Relaxed surfaces of La4IrCd6Sn6 (Im-3m)

Miller indices refer to the conventional cell with roughly a = 9.5 Å. A slab's termination, or an adsorbate's site, needn't be the most stable one. Unless it was free, the lattice is the bulk crystal's, which may come from another functional.

A (211) slab (18 Cd, 3 Ir, 12 La and 18 Sn atoms), relaxed in r2SCAN:
51
Lattice="8.2223 0 0 0 13.4269 0 0 0 27.268" pbc="T T F"
La 6.723 3.428 7.847
Sn 6.877 0.236 8.108
Sn 1.337 4.801 8.591
Sn 1.487 8.704 8.572
Cd 0.65 11.534 8.74
Cd 1.113 1.68 8.928
Cd 3.829 3.261 9.36
La 3.857 6.65 9.639
Cd 4.081 9.971 9.799
La 3.937 13.402 9.939
Ir 0.256 6.795 10.049
Sn 6.641 8.611 10.613
Cd 6.732 1.762 10.714
Sn 6.641 4.928 10.718
Cd 6.687 11.681 10.666
Sn 1.035 13.399 11.435
La 1.334 3.373 11.731
La 1.361 10.044 11.717
Sn 1.689 6.691 12.183
Sn 4.298 1.958 12.502
Cd 4.194 5 12.505
Cd 4.208 8.39 12.562
Sn 4.305 11.493 12.584
Ir 2.741 0.032 13.634
La 6.852 -0.001 13.634
Cd 6.852 3.393 13.634
La 6.852 6.694 13.634
Cd 6.852 9.995 13.634
Cd 1.273 8.39 14.706
Sn 1.176 11.493 14.684
Sn 1.184 1.958 14.767
Cd 1.287 5 14.763
Sn 3.792 6.691 15.085
La 4.147 3.373 15.537
La 4.121 10.044 15.551
Sn 4.446 13.399 15.833
Cd 6.972 1.762 16.554
Sn 7.062 4.928 16.55
Cd 7.017 11.681 16.602
Sn 7.063 8.611 16.655
Ir 5.225 6.795 17.219
La 1.544 13.402 17.329
Cd 1.401 9.971 17.469
La 1.624 6.65 17.629
Cd 1.653 3.261 17.908
Cd 4.369 1.68 18.34
Cd 4.832 11.534 18.529
Sn 4.144 4.801 18.677
Sn 3.994 8.704 18.696
Sn 6.827 0.236 19.16
La 6.981 3.428 19.421

A (110) slab (12 Cd, 2 Ir, 8 La and 12 Sn atoms), relaxed in r2SCAN with the first 13 atoms held:
34
Lattice="8.2223 0 0 -2.7408 7.752 0 0 0 29.0669" pbc="T T F"
La 4.111 0 12.595
Sn 1.158 1.637 12.595
La -1.37 3.876 12.595
Ir 2.741 3.876 12.595
Sn 4.324 6.115 12.595
Cd 6.852 0.969 14.273
Cd -1.37 6.783 14.273
Sn 4.324 2.757 14.533
Sn 1.158 4.995 14.533
Cd 4.111 0 15.951
La 1.37 1.938 15.951
Cd -1.37 3.876 15.951
La 4.111 5.814 15.951
Sn 6.983 0.877 8
Cd 4.376 0.134 9.26
Cd 6.814 3.582 9.26
La 1.485 2.043 9.365
La 4.05 5.671 9.365
Sn 1.114 5.026 10.562
Sn 4.356 2.734 10.672
Cd -1.342 6.763 10.769
Cd 6.948 0.901 10.969
Sn -1.043 6.551 17.283
Sn 6.546 1.185 17.369
Cd 1.429 4.803 17.645
Cd 3.994 2.99 17.686
Ir -2.67 7.702 18.899
La 4.121 0.033 19.334
La 6.824 3.856 19.334
Sn 1.477 2.113 19.528
Sn 3.981 5.655 19.528
Cd 1.345 4.863 20.772
Cd 4.05 2.95 20.879
Sn -1.558 6.916 21.128

A (310) slab (24 Cd, 4 Ir, 16 La and 24 Sn atoms), relaxed in r2SCAN with the first 21 atoms held:
68
Lattice="9.4943 0 0 -4.7471 15.0117 0 0 0 27.6494" pbc="T T F"
Sn 4.747 12.876 11.974
Cd 0 5.254 12.324
Cd 0 12.76 12.324
Sn 4.747 5.604 12.44
La 2.374 0 13.074
La 7.121 0 13.074
Cd -2.374 7.506 13.074
Cd 2.374 7.506 13.074
Sn 4.747 9.408 13.708
Cd 0 2.252 13.825
Cd 0 9.758 13.825
Sn 4.747 2.135 14.174
La 2.374 4.504 14.575
La 7.121 4.504 14.575
Sn -2.005 12.009 14.575
Sn 2.005 12.009 14.575
Ir 4.747 12.009 14.575
Sn 0 6.872 14.976
Cd 4.747 6.755 15.326
Cd 0 14.261 15.326
Sn 4.747 14.611 15.442
Cd 4.747 7.211 8.043
Sn 4.747 14.737 8.181
Sn -2.558 9.107 8.588
Sn 2.558 9.107 8.588
La 2.574 1.742 8.745
La 6.92 1.742 8.745
Sn 4.747 4.101 8.75
Ir 0 9.243 9.121
Cd 4.747 11.092 9.149
Cd 0 3.69 9.41
Sn 0 11.812 9.443
Cd -2.527 13.465 9.761
Cd 2.527 13.465 9.761
La 2.372 5.967 10.022
La 7.122 5.967 10.022
Sn 4.747 0.361 10.704
Cd 0 0.824 10.864
Cd 4.747 8.259 10.889
Sn 0 8.039 11.339
Sn 2.043 3.041 11.646
Sn 7.451 3.041 11.646
Ir 4.747 3.055 11.553
La -2.376 10.56 11.604
La 2.376 10.56 11.604
Cd 2.448 1.465 16.143
Cd 7.046 1.465 16.143
La -2.395 8.994 16.105
La 2.395 8.994 16.105
Sn 0 3.376 16.717
Cd 0 11.241 16.741
Cd 4.747 3.803 16.832
Ir 0 5.945 17.371
Sn 4.747 10.98 17.522
La -2.536 13.411 17.527
La 2.536 13.411 17.527
Sn 2.633 6.019 17.771
Sn 6.861 6.019 17.771
Sn 4.747 0.79 18.217
Cd 4.747 8.037 18.216
Cd 0 0.81 18.289
Sn 0 8.334 18.549
La 2.339 3.055 19.033
La 7.155 3.055 19.033
Cd -1.944 10.463 19.031
Cd 1.944 10.463 19.031
Sn 0 12.709 19.469
Cd 4.747 5.121 19.801

A (110) slab (12 Cd, 2 Ir, 8 La and 12 Sn atoms), relaxed in r2SCAN with the first 15 atoms held:
34
Lattice="8.2223 0 0 -2.7408 7.752 0 0 0 27.3886" pbc="T T F"
Cd 4.111 0 11.177
La 1.37 1.938 11.177
Cd -1.37 3.876 11.177
La 4.111 5.814 11.177
Sn 4.324 2.757 12.595
Sn 1.158 4.995 12.595
Cd 6.852 0.969 12.855
Cd -1.37 6.783 12.855
La 4.111 0 14.533
Sn 1.158 1.637 14.533
La -1.37 3.876 14.533
Ir 2.741 3.876 14.533
Sn 4.324 6.115 14.533
Cd 6.852 0.969 16.212
Cd -1.37 6.783 16.212
Sn 1.476 2.088 7.713
Sn 4.005 5.664 7.713
La 4.111 0 7.839
La -1.37 3.876 7.839
Ir 0 0 8.334
Cd 3.979 3 9.253
Cd 1.503 4.752 9.253
Sn 6.491 1.224 9.767
Sn -1.009 6.528 9.767
Sn 4.397 2.705 16.404
Sn 1.084 5.047 16.404
La 1.473 2.084 17.767
La 4.008 5.668 17.767
Cd 4.111 0 18.134
Cd -1.37 3.876 18.134
Sn 6.859 0.964 19.235
Sn -1.378 6.788 19.235
Cd 4.288 2.782 19.577
Cd 1.193 4.97 19.577

A (310) slab (24 Cd, 4 Ir, 16 La and 24 Sn atoms), relaxed in r2SCAN with the first 27 atoms held:
68
Lattice="9.4943 0 0 -4.7471 15.0117 0 0 0 28.2835" pbc="T T F"
Sn 4.747 11.142 11.922
Ir 0 6.005 12.324
Sn 2.742 6.005 12.324
Sn 6.752 6.005 12.324
La -2.374 13.511 12.324
La 2.374 13.511 12.324
Sn 4.747 0.867 12.725
Cd 0 0.751 13.074
Cd 4.747 8.256 13.074
Sn 0 8.606 13.191
La 2.374 3.002 13.825
La 7.121 3.002 13.825
Cd -2.374 10.508 13.825
Cd 2.374 10.508 13.825
Sn 0 12.41 14.459
Cd 4.747 5.254 14.575
Cd 4.747 12.76 14.575
Sn 0 5.138 14.925
Sn 2.005 0 15.326
Ir 4.747 0 15.326
Sn 7.489 0 15.326
La -2.374 7.506 15.326
La 2.374 7.506 15.326
Sn 4.747 9.874 15.727
Cd 0 2.252 16.076
Cd 0 9.758 16.076
Sn 4.747 2.601 16.193
La -2.531 14.914 8
La 2.531 14.914 8
Cd 0 2.278 8.576
Sn 4.747 2.09 8.664
Cd 0 10.027 8.8
Sn -2.176 11.97 9.191
Sn 2.176 11.97 9.191
La 2.208 4.678 9.403
La 7.286 4.678 9.403
Sn 0 7.046 9.526
Ir 4.747 12.336 9.662
Cd 0 14.072 9.93
Cd 4.747 6.655 10.117
Sn 4.747 14.815 10.312
Cd 2.502 1.612 10.742
Cd 6.992 1.612 10.742
La -2.411 8.96 10.77
La 2.411 8.96 10.77
Cd 4.747 3.728 11.393
Sn 0 3.424 11.482
Cd 0 11.269 11.59
La -2.346 11.966 16.875
La 2.346 11.966 16.875
Cd 2.26 4.569 17.071
Cd 7.234 4.569 17.071
Cd 4.747 14.227 17.472
Sn 4.747 6.401 17.658
Cd 0 6.879 17.725
Ir 4.747 8.998 18.081
La 2.65 1.336 18.262
La 6.844 1.336 18.262
Sn 0 13.85 18.313
Sn -2.152 8.831 18.495
Sn 2.152 8.831 18.495
Sn 0 3.42 18.828
Cd 0 10.779 18.969
Cd 4.747 3.851 19.131
Sn 4.747 11.316 19.318
Cd -2.808 13.436 19.78
Cd 2.808 13.436 19.78
Sn 0 0.693 20.172
